Relaxed point defects in VLi3O4 (I-42m)

Each is one defect in a periodic cell, named by the atoms that it adds and removes. Nearby atoms may have rearranged, and its site needn't be the most stable one. Unless it was free, the lattice is the bulk crystal's, which may come from another functional.

One O vacancy (Li36O47V12), relaxed in r2SCAN+U:
95
Lattice="-6.6257 -6.6257 -4.3017 6.6257 -6.6257 -4.3017 17.6687 -17.6687 0" pbc="T T T"
Li 15.497 -28.68 -8.575
V 13.291 -26.464 -8.572
Li 11.089 -24.258 -8.566
V 8.877 -22.061 -8.555
Li 6.65 -19.861 -8.569
V 4.446 -17.634 -8.553
Li 2.242 -15.421 -8.569
O 16.715 -27.445 -7.58
O 14.287 -25.474 -7.587
O 12.304 -23.04 -7.579
O 9.866 -21.056 -7.582
O 7.874 -18.634 -7.597
O 5.449 -16.644 -7.574
O 3.48 -14.206 -7.574
Li 15.484 -26.459 -6.417
Li 19.913 -26.469 -6.427
Li 13.291 -24.265 -6.407
Li 17.71 -24.257 -6.416
Li 11.079 -22.053 -6.406
Li 8.872 -19.846 -6.421
Li 6.668 -17.635 -6.416
Li 4.469 -15.432 -6.41
Li 8.873 -15.432 -6.426
Li 2.288 -13.331 -6.383
Li 6.674 -13.222 -6.415
Li -0.08 -10.967 -6.385
Li 4.458 -11.009 -6.428
O 12.146 -25.271 -5.263
O 16.496 -25.254 -5.257
O 20.892 -25.255 -5.26
O 14.522 -23.263 -5.251
O 18.919 -23.269 -5.255
O 10.069 -23.197 -5.263
O 7.652 -20.827 -5.263
O 12.078 -20.82 -5.255
O 16.491 -20.831 -5.26
O 14.508 -18.85 -5.26
O 5.674 -18.848 -5.26
O 10.089 -18.844 -5.264
O 3.242 -16.417 -5.253
O 7.658 -16.415 -5.256
O 12.064 -16.428 -5.251
O 5.677 -14.434 -5.253
O 3.209 -12.022 -5.301
O 7.658 -12.005 -5.254
O -3.157 -10.02 -5.251
O 1.23 -10.049 -5.3
O 5.674 -10.028 -5.266
O 1.255 -14.448 -5.243
O 10.078 -14.445 -5.245
O -1.191 -12.004 -5.239
Li 13.382 -21.957 -4.422
Li 17.716 -22.046 -4.267
V 11.079 -19.827 -4.271
V 15.505 -19.836 -4.272
Li 8.87 -17.631 -4.267
Li 13.291 -17.631 -4.266
V 6.668 -15.425 -4.264
V 11.077 -15.433 -4.264
Li 4.456 -13.219 -4.272
Li 8.871 -13.219 -4.26
V 2.229 -11.026 -4.298
V 6.663 -11.012 -4.271
Li 0.04 -8.804 -4.268
Li 4.459 -8.796 -4.265
V -2.154 -6.591 -4.265
V 2.24 -6.595 -4.267
O 14.505 -20.837 -3.291
O 18.929 -20.833 -3.282
O 16.492 -18.85 -3.285
O 12.071 -18.843 -3.28
O 10.089 -16.425 -3.273
O 14.508 -16.424 -3.27
O 7.654 -14.436 -3.265
O 12.068 -14.442 -3.274
O 5.661 -12 -3.286
O 10.082 -11.998 -3.263
O 3.218 -10.035 -3.314
O 7.65 -10.026 -3.275
O 1.251 -7.594 -3.281
O -1.166 -5.601 -3.278
O 3.228 -5.605 -3.275
O 5.639 -7.615 -3.202
Li 17.725 -19.834 -2.107
Li 15.507 -17.627 -2.099
Li 8.891 -15.426 -2.127
Li 13.29 -15.43 -2.111
Li 6.66 -13.196 -2.131
Li 11.085 -13.218 -2.115
Li 4.448 -11.002 -2.13
Li 8.868 -11.003 -2.112
Li 6.656 -8.803 -2.112
Li 4.449 -6.6 -2.111
Li 2.246 -4.382 -2.115
V 17.554 -17.787 -0.1
